Relaxed structures: P6/mmm SrPd5(10-10) on Fm-3m Cu(100)

4 cells of SrPd5(10-10) on 15 of Cu(100), with [1-21-6] along [03-5]; the film is strained by +1.6% and −0.6% in the plane and −0.4% along its normal. The learned potential PET-MAD placed the film on the substrate, for up to three pairs of terminations. DFT then relaxed up to 6 Å on each side of the interface, with the rest of the substrate held and the rest of the film rigid, and the same atoms of each slab alone.

The interface (105 Cu, 60 Pd and 12 Sr atoms), relaxed in r2SCAN+rVV10:
177
Lattice="2.5239 10.0957 0 -10.0957 -2.5239 0 0 0 38.4" pbc="T T F"
Cu -7.572 -0.001 7.016
Cu -5.048 -0.001 7.016
Cu -2.524 -0.001 7.016
Cu -7.572 2.523 7.016
Cu -5.048 2.523 7.016
Cu -2.524 2.523 7.016
Cu 0 2.523 7.016
Cu -7.572 5.047 7.016
Cu -5.048 5.047 7.016
Cu -2.524 5.047 7.016
Cu 0 5.047 7.016
Cu -5.048 7.57 7.016
Cu -2.524 7.57 7.016
Cu 0 7.571 7.016
Cu 2.524 10.094 7.016
Cu -8.834 -1.263 8.734
Cu -6.311 -1.263 8.734
Cu -8.834 1.261 8.734
Cu -6.31 1.261 8.734
Cu -3.787 1.261 8.734
Cu -1.263 1.261 8.734
Cu -6.311 3.784 8.734
Cu -3.787 3.784 8.734
Cu -1.263 3.784 8.734
Cu -6.311 6.308 8.734
Cu -3.787 6.308 8.734
Cu -1.263 6.308 8.734
Cu 1.261 6.308 8.734
Cu -1.263 8.832 8.734
Cu 1.261 8.832 8.734
Cu -7.571 0.001 10.511
Cu -5.047 0.001 10.511
Cu -2.523 0.001 10.511
Cu 0.001 0.001 10.511
Cu -7.571 2.525 10.511
Cu -5.047 2.525 10.511
Cu -2.523 2.525 10.511
Cu 0.001 2.525 10.511
Cu -7.571 5.049 10.511
Cu -5.047 5.049 10.511
Cu -2.523 5.049 10.511
Cu 0.001 5.049 10.511
Cu -5.047 7.573 10.511
Cu -2.523 7.573 10.511
Cu 0.001 7.573 10.511
Cu -8.834 -1.262 12.265
Cu -6.31 -1.262 12.265
Cu -8.834 1.262 12.265
Cu -6.31 1.262 12.265
Cu -3.786 1.262 12.265
Cu -1.262 1.262 12.265
Cu -6.31 3.786 12.265
Cu -3.786 3.786 12.265
Cu -1.262 3.786 12.265
Cu -6.31 6.31 12.265
Cu -3.786 6.31 12.265
Cu -1.262 6.31 12.265
Cu 1.262 6.31 12.265
Cu -1.262 8.834 12.265
Cu 1.262 8.834 12.265
Cu -7.563 0.012 14.009
Cu -5.029 -0.005 14.048
Cu -7.578 2.545 14.047
Cu -5.024 2.549 14.047
Cu -0.027 2.552 14.036
Cu -5.023 7.549 14.035
Cu 2.51 10.085 14.011
Cu -2.544 0.002 14.052
Cu -2.527 2.555 14.082
Cu -7.57 5.03 14.052
Cu -5.017 5.046 14.081
Cu -2.52 5.051 14.11
Cu -0.03 5.056 14.084
Cu -2.517 7.543 14.082
Cu -0.024 7.548 14.055
Cu -8.839 -1.259 15.694
Cu -6.324 -1.241 15.784
Cu -1.251 1.244 15.787
Cu -8.816 1.254 15.788
Cu -6.282 1.294 15.756
Cu -3.787 1.306 15.845
Cu -6.265 3.788 15.844
Cu -6.33 6.326 15.783
Cu 1.226 8.801 15.774
Cu -1.259 3.793 15.946
Cu -3.781 6.315 15.938
Cu 1.22 6.304 15.858
Cu -1.271 8.791 15.857
Cu -3.752 3.82 15.984
Cu -1.285 6.288 16.008
Cu -2.488 -0.104 17.498
Cu -5.112 0.128 17.501
Cu 0.161 2.358 17.527
Cu -7.438 2.468 17.508
Cu -7.669 5.093 17.492
Cu -5.221 7.741 17.519
Cu -7.541 0.039 17.553
Cu -2.445 2.383 17.614
Cu 0.153 4.96 17.635
Cu -5.183 5.136 17.609
Cu -2.622 7.722 17.63
Cu 2.475 10.055 17.567
Cu -4.958 2.615 17.866
Cu -0.074 7.499 17.927
Cu -2.522 5.064 18.015
Pd -0.92 3.39 19.391
Pd -4.207 6.675 19.395
Pd -3.81 -0.033 19.552
Pd -7.646 3.784 19.551
Pd -8.866 -1.279 19.734
Pd -6.337 -0.758 19.657
Pd -1.301 0.717 19.673
Pd -8.358 1.253 19.651
Pd -6.884 6.29 19.68
Pd -3.276 2.491 19.974
Pd -5.115 4.319 19.97
Pd -0.041 5.741 19.996
Pd -1.855 7.565 19.993
Pd -5.82 1.782 20.251
Pd 0.678 8.281 20.42
Pd -2.572 5.027 20.806
Pd -7.329 0.274 22.075
Pd 2.228 9.832 22.093
Sr -0.574 3.056 22.273
Pd -4.208 3.398 22.261
Pd -0.932 6.673 22.274
Sr -4.547 7.029 22.274
Sr -3.841 0.008 22.353
Sr -7.596 3.766 22.352
Pd -2.564 5.04 23.705
Pd -8.867 -1.262 23.835
Pd -5.745 1.861 23.799
Pd 0.625 8.231 23.762
Pd -6.346 -0.634 24.542
Pd -1.298 0.628 24.542
Pd -8.239 1.259 24.542
Pd -3.191 2.521 24.542
Pd -5.084 4.414 24.542
Pd -0.036 5.676 24.542
Pd -6.977 6.307 24.542
Pd -1.929 7.569 24.542
Pd -3.822 -0.003 25.316
Pd -0.667 3.152 25.316
Pd -7.608 3.783 25.316
Pd -4.453 6.938 25.316
Sr -8.864 -1.259 26.841
Pd -2.244 1.573 26.85
Sr -5.709 1.896 26.841
Pd 0.911 4.728 26.85
Sr -2.554 5.051 26.841
Pd -6.03 5.359 26.85
Sr 0.601 8.206 26.841
Pd -2.875 8.514 26.85
Pd -3.821 -0.003 28.36
Pd -0.666 3.152 28.36
Pd -7.607 3.783 28.36
Pd -4.452 6.938 28.36
Pd -6.341 -0.636 29.167
Pd -1.296 0.629 29.167
Pd -8.237 1.26 29.167
Pd -3.187 2.519 29.167
Pd -5.082 4.414 29.167
Pd -0.032 5.674 29.167
Pd -6.972 6.305 29.167
Pd -1.927 7.569 29.167
Pd -8.869 -1.264 29.932
Pd -5.714 1.89 29.932
Pd -2.559 5.045 29.932
Pd 0.596 8.2 29.932
Sr -3.819 -0.001 31.346
Sr -0.664 3.153 31.346
Sr -7.605 3.784 31.346
Sr -4.45 6.939 31.346
Pd -7.289 0.313 31.477
Pd -4.134 3.468 31.477
Pd -0.979 6.623 31.477
Pd 2.176 9.778 31.477

The strained slab of P6/mmm SrPd5(10-10) alone (60 Pd and 12 Sr atoms), relaxed in r2SCAN+rVV10:
72
Lattice="2.5239 10.0957 0 -10.0957 -2.5239 0 0 0 25.6" pbc="T T F"
Pd -3.833 0 6.785
Pd -0.677 3.154 6.784
Pd -7.619 3.786 6.785
Pd -4.464 6.941 6.784
Pd -6.343 -0.645 7.327
Pd -1.322 0.645 7.327
Pd -8.263 1.275 7.327
Pd -3.188 2.511 7.327
Pd -5.108 4.431 7.327
Pd -0.034 5.665 7.327
Pd -6.974 6.296 7.327
Pd -1.954 7.585 7.327
Pd -8.881 -1.262 7.939
Pd -5.726 1.893 7.934
Pd -2.571 5.048 7.94
Pd 0.584 8.203 7.932
Sr -3.829 0.005 9.645
Pd -7.302 0.317 9.605
Sr -0.675 3.16 9.644
Pd -4.149 3.47 9.605
Sr -7.615 3.791 9.645
Pd -0.992 6.627 9.605
Sr -4.46 6.946 9.645
Pd 2.161 9.78 9.605
Pd -8.882 -1.261 11.162
Pd -5.727 1.894 11.166
Pd -2.572 5.049 11.163
Pd 0.583 8.204 11.167
Pd -6.357 -0.63 11.917
Pd -1.309 0.632 11.917
Pd -8.25 1.263 11.917
Pd -3.202 2.525 11.917
Pd -5.095 4.418 11.917
Pd -0.047 5.68 11.917
Pd -6.988 6.311 11.917
Pd -1.94 7.573 11.917
Pd -3.833 0.001 12.692
Pd -0.678 3.156 12.692
Pd -7.619 3.787 12.692
Pd -4.464 6.942 12.692
Sr -8.875 -1.254 14.217
Pd -2.255 1.577 14.226
Sr -5.72 1.901 14.217
Pd 0.9 4.732 14.226
Sr -2.565 5.056 14.217
Pd -6.041 5.363 14.226
Sr 0.589 8.21 14.217
Pd -2.886 8.518 14.226
Pd -3.832 0.001 15.735
Pd -0.677 3.156 15.735
Pd -7.618 3.787 15.735
Pd -4.463 6.942 15.735
Pd -6.353 -0.632 16.543
Pd -1.307 0.633 16.543
Pd -8.248 1.264 16.543
Pd -3.198 2.523 16.543
Pd -5.093 4.419 16.543
Pd -0.043 5.678 16.543
Pd -6.984 6.309 16.543
Pd -1.938 7.574 16.543
Pd -8.88 -1.26 17.308
Pd -5.725 1.895 17.308
Pd -2.57 5.05 17.308
Pd 0.585 8.204 17.308
Sr -3.83 0.003 18.722
Sr -0.676 3.158 18.722
Sr -7.616 3.789 18.722
Sr -4.461 6.944 18.722
Pd -7.3 0.318 18.853
Pd -4.145 3.473 18.853
Pd -0.99 6.627 18.853
Pd 2.164 9.782 18.853

The interface (105 Cu, 60 Pd and 12 Sr atoms), relaxed in r2SCAN+rVV10:
177
Lattice="2.5239 10.0957 0 -10.0957 -2.5239 0 0 0 38.4" pbc="T T F"
Cu -7.572 -0.001 6.789
Cu -5.048 -0.001 6.789
Cu -2.524 -0.001 6.789
Cu -7.572 2.523 6.789
Cu -5.048 2.523 6.789
Cu -2.524 2.523 6.789
Cu 0 2.523 6.789
Cu -7.572 5.047 6.789
Cu -5.048 5.047 6.789
Cu -2.524 5.047 6.789
Cu 0 5.047 6.789
Cu -5.048 7.57 6.789
Cu -2.524 7.57 6.789
Cu 0 7.571 6.789
Cu 2.524 10.094 6.789
Cu -8.834 -1.263 8.507
Cu -6.311 -1.263 8.507
Cu -8.834 1.261 8.507
Cu -6.31 1.261 8.507
Cu -3.787 1.261 8.507
Cu -1.263 1.261 8.507
Cu -6.311 3.784 8.507
Cu -3.787 3.784 8.507
Cu -1.263 3.784 8.507
Cu -6.311 6.308 8.507
Cu -3.787 6.308 8.507
Cu -1.263 6.308 8.507
Cu 1.261 6.308 8.507
Cu -1.263 8.832 8.507
Cu 1.261 8.832 8.507
Cu -7.571 0.001 10.285
Cu -5.047 0.001 10.285
Cu -2.523 0.001 10.285
Cu 0.001 0.001 10.285
Cu -7.571 2.525 10.285
Cu -5.047 2.525 10.285
Cu -2.523 2.525 10.285
Cu 0.001 2.525 10.285
Cu -7.571 5.049 10.285
Cu -5.047 5.049 10.285
Cu -2.523 5.049 10.285
Cu 0.001 5.049 10.285
Cu -5.047 7.573 10.285
Cu -2.523 7.573 10.285
Cu 0.001 7.573 10.285
Cu -8.834 -1.262 12.039
Cu -6.31 -1.262 12.039
Cu -8.834 1.262 12.039
Cu -6.31 1.262 12.039
Cu -3.786 1.262 12.039
Cu -1.262 1.262 12.039
Cu -6.31 3.786 12.039
Cu -3.786 3.786 12.039
Cu -1.262 3.786 12.039
Cu -6.31 6.31 12.039
Cu -3.786 6.31 12.039
Cu -1.262 6.31 12.039
Cu 1.262 6.31 12.039
Cu -1.262 8.834 12.039
Cu 1.262 8.834 12.039
Cu -7.585 -0.012 13.808
Cu -5.016 -0.023 13.821
Cu -5.049 2.526 13.796
Cu -2.501 2.493 13.821
Cu -0.005 2.496 13.829
Cu -7.597 2.557 13.821
Cu -5.08 5.073 13.821
Cu -2.512 5.062 13.808
Cu 0.004 5.076 13.829
Cu -5.076 7.568 13.829
Cu -2.495 7.577 13.829
Cu -2.491 -0.033 13.86
Cu -7.605 5.081 13.861
Cu 0.02 7.591 13.869
Cu 2.505 10.076 13.869
Cu -6.32 1.257 15.491
Cu -3.78 3.796 15.491
Cu -8.872 -1.3 15.621
Cu -6.292 -1.288 15.564
Cu -3.742 1.219 15.574
Cu -8.864 1.28 15.566
Cu -6.357 3.834 15.578
Cu -1.235 3.769 15.564
Cu -3.803 6.34 15.566
Cu -1.224 6.348 15.622
Cu -1.272 1.217 15.715
Cu -6.352 6.303 15.717
Cu 1.27 6.352 15.718
Cu -1.216 8.844 15.716
Cu 1.263 8.833 15.841
Cu -7.581 -0.007 17.149
Cu -5.05 2.526 17.07
Cu -2.517 5.057 17.151
Cu -5.155 0.071 17.343
Cu -7.508 2.419 17.35
Cu -2.594 2.632 17.343
Cu -4.943 4.985 17.349
Cu -0.025 2.562 17.394
Cu 0.017 5.004 17.4
Cu -5.003 7.556 17.398
Cu -2.561 7.599 17.395
Cu -10.039 -2.471 17.564
Cu -2.649 0.126 17.621
Cu -7.45 4.927 17.627
Cu -0.051 7.517 17.566
Pd -4.406 -1.091 19.403
Pd -1.43 1.886 19.403
Pd 1.413 5.714 19.399
Pd -5.709 6.162 19.4
Sr -8.218 -0.615 19.834
Sr -5.052 2.536 19.812
Sr -1.904 5.7 19.835
Sr 1.254 8.847 19.971
Pd -0.014 3.804 21.073
Pd -3.8 7.59 21.076
Pd -3.17 0.651 21.214
Pd -6.94 4.421 21.209
Pd -5.691 0.004 21.797
Pd -7.597 1.904 21.796
Pd -2.522 3.172 21.798
Pd -4.423 5.078 21.797
Pd -0.635 1.292 21.932
Pd 0.617 6.314 21.93
Pd -6.31 6.959 21.93
Pd -1.287 8.212 21.933
Pd -5.062 2.543 22.711
Pd -8.197 -0.607 22.76
Pd -1.914 5.679 22.761
Pd 1.246 8.854 22.857
Pd -9.776 -2.179 24.247
Sr -3.182 0.665 24.247
Pd -6.628 0.971 24.195
Sr -0.008 3.801 24.204
Pd -3.49 4.109 24.195
Sr -6.938 4.42 24.244
Pd -0.34 7.257 24.247
Sr -3.795 7.587 24.206
Pd -8.214 -0.615 25.759
Pd -5.059 2.54 25.759
Pd -1.904 5.695 25.759
Pd 1.251 8.85 25.759
Pd -5.69 0.016 26.534
Pd -0.642 1.278 26.534
Pd -7.583 1.909 26.534
Pd -2.535 3.171 26.534
Pd -4.428 5.064 26.534
Pd 0.62 6.326 26.534
Pd -6.321 6.957 26.534
Pd -1.273 8.219 26.534
Pd -3.166 0.649 27.296
Pd -0.011 3.803 27.296
Pd -6.951 4.435 27.296
Pd -3.797 7.589 27.296
Pd -4.741 -0.932 28.842
Sr -8.215 -0.616 28.816
Pd -1.586 2.223 28.842
Sr -5.06 2.539 28.816
Pd -8.527 2.854 28.842
Sr -1.905 5.694 28.816
Pd -5.372 6.009 28.842
Sr 1.25 8.849 28.816
Pd -3.161 0.644 30.524
Pd -0.006 3.799 30.524
Pd -6.947 4.43 30.524
Pd -3.792 7.585 30.524
Pd -5.696 0.025 31.152
Pd -0.629 1.268 31.152
Pd -7.57 1.899 31.152
Pd -2.541 3.18 31.152
Pd -4.415 5.054 31.152
Pd 0.614 6.335 31.152
Pd -6.327 6.966 31.152
Pd -1.26 8.208 31.152
Pd -8.212 -0.616 31.701
Pd -5.057 2.539 31.701
Pd -1.902 5.694 31.701
Pd 1.253 8.849 31.701

The strained slab of P6/mmm SrPd5(10-10) alone (60 Pd and 12 Sr atoms), relaxed in r2SCAN+rVV10:
72
Lattice="2.5239 10.0957 0 -10.0957 -2.5239 0 0 0 25.6" pbc="T T F"
Pd -4.748 -0.925 6.729
Pd -1.593 2.23 6.729
Pd -8.534 2.861 6.729
Pd -5.379 6.016 6.729
Sr -8.22 -0.609 6.893
Sr -5.065 2.545 6.893
Sr -1.91 5.7 6.893
Sr 1.245 8.855 6.893
Pd -3.171 0.653 8.288
Pd -0.016 3.808 8.288
Pd -6.957 4.439 8.288
Pd -3.802 7.594 8.288
Pd -5.693 0.02 9.052
Pd -0.648 1.284 9.051
Pd -7.588 1.915 9.051
Pd -2.538 3.175 9.052
Pd -4.434 5.07 9.051
Pd 0.616 6.33 9.052
Pd -6.324 6.961 9.052
Pd -1.279 8.225 9.051
Pd -8.219 -0.609 9.88
Pd -5.064 2.546 9.88
Pd -1.909 5.7 9.88
Pd 1.246 8.855 9.88
Pd -9.797 -2.187 11.375
Sr -3.171 0.653 11.38
Pd -6.642 0.968 11.375
Sr -0.016 3.808 11.38
Pd -3.487 4.123 11.375
Sr -6.957 4.439 11.38
Pd -0.332 7.278 11.375
Sr -3.802 7.594 11.38
Pd -8.22 -0.609 12.911
Pd -5.065 2.546 12.911
Pd -1.91 5.701 12.911
Pd 1.245 8.855 12.911
Pd -5.696 0.022 13.686
Pd -0.648 1.284 13.686
Pd -7.589 1.915 13.686
Pd -2.541 3.177 13.686
Pd -4.434 5.07 13.686
Pd 0.614 6.332 13.686
Pd -6.327 6.963 13.686
Pd -1.279 8.225 13.686
Pd -3.172 0.654 14.448
Pd -0.017 3.809 14.448
Pd -6.957 4.44 14.448
Pd -3.803 7.595 14.448
Pd -4.747 -0.926 15.994
Sr -8.221 -0.61 15.969
Pd -1.592 2.228 15.994
Sr -5.066 2.545 15.969
Pd -8.533 2.86 15.994
Sr -1.911 5.7 15.969
Pd -5.378 6.014 15.994
Sr 1.244 8.855 15.969
Pd -3.167 0.65 17.676
Pd -0.012 3.805 17.676
Pd -6.953 4.436 17.676
Pd -3.798 7.591 17.676
Pd -5.702 0.031 18.304
Pd -0.635 1.273 18.304
Pd -7.576 1.905 18.304
Pd -2.547 3.186 18.304
Pd -4.421 5.059 18.304
Pd 0.608 6.341 18.304
Pd -6.333 6.972 18.304
Pd -1.266 8.214 18.304
Pd -8.218 -0.61 18.853
Pd -5.063 2.545 18.853
Pd -1.908 5.7 18.853
Pd 1.247 8.855 18.853
